Relaxed surfaces of Cd2STe (P3m1)

Miller indices refer to the conventional cell with roughly a = 4.4 Å, c = 7.2 Å. A slab's termination, or an adsorbate's site, needn't be the most stable one. Unless it was free, the lattice is the bulk crystal's, which may come from another functional.

A (11-20) slab (14 Cd, 7 S and 7 Te atoms), relaxed in r2SCAN+rVV10:
28
Lattice="7.1696 0 0 0 7.5618 0 0 0 27.4774" pbc="T T F"
Te 6.067 2.281 6.666
S 2.542 5.006 7.453
Cd 0.145 4.517 7.595
Cd 3.684 2.855 7.927
Cd 7.115 1.326 9.089
Te 5.997 6.322 9.228
S 2.467 1.282 9.524
Cd 3.148 6.339 9.501
Te 5.991 2.528 11.415
Cd 7.056 5.115 11.513
S 2.427 5.076 11.638
Cd 3.152 2.593 11.653
S 2.413 1.306 13.739
Cd 7.034 1.364 13.739
Cd 3.124 6.373 13.739
Te 5.952 6.355 13.739
Cd 3.152 2.593 15.825
S 2.427 5.076 15.839
Cd 7.056 5.115 15.964
Te 5.991 2.528 16.063
S 2.467 1.282 17.954
Cd 3.148 6.339 17.977
Te 5.997 6.322 18.249
Cd 7.115 1.326 18.389
Cd 3.684 2.855 19.55
Cd 0.145 4.517 19.882
S 2.542 5.006 20.024
Te 6.067 2.281 20.812

A (10-10) slab (8 Cd, 4 S and 4 Te atoms), relaxed in r2SCAN+rVV10 with the first 8 atoms held:
16
Lattice="4.3658 0 0 0 7.1696 0 0 0 26.9829" pbc="T T F"
S 0 2.523 10.971
Cd 0 7.165 10.971
Cd 2.183 3.2 12.231
Te 2.183 6.025 12.231
S 2.183 2.523 14.752
Cd 2.183 7.165 14.752
Cd 0 3.2 16.012
Te 0 6.025 16.012
S 2.183 2.889 7.321
Cd 2.183 0.525 7.716
Te 0 6.18 8.3
Cd 0 3.32 8.519
S 0 2.429 18.432
Cd 0 6.956 18.689
Cd 2.183 3.65 19.037
Te 2.183 6.098 20.216
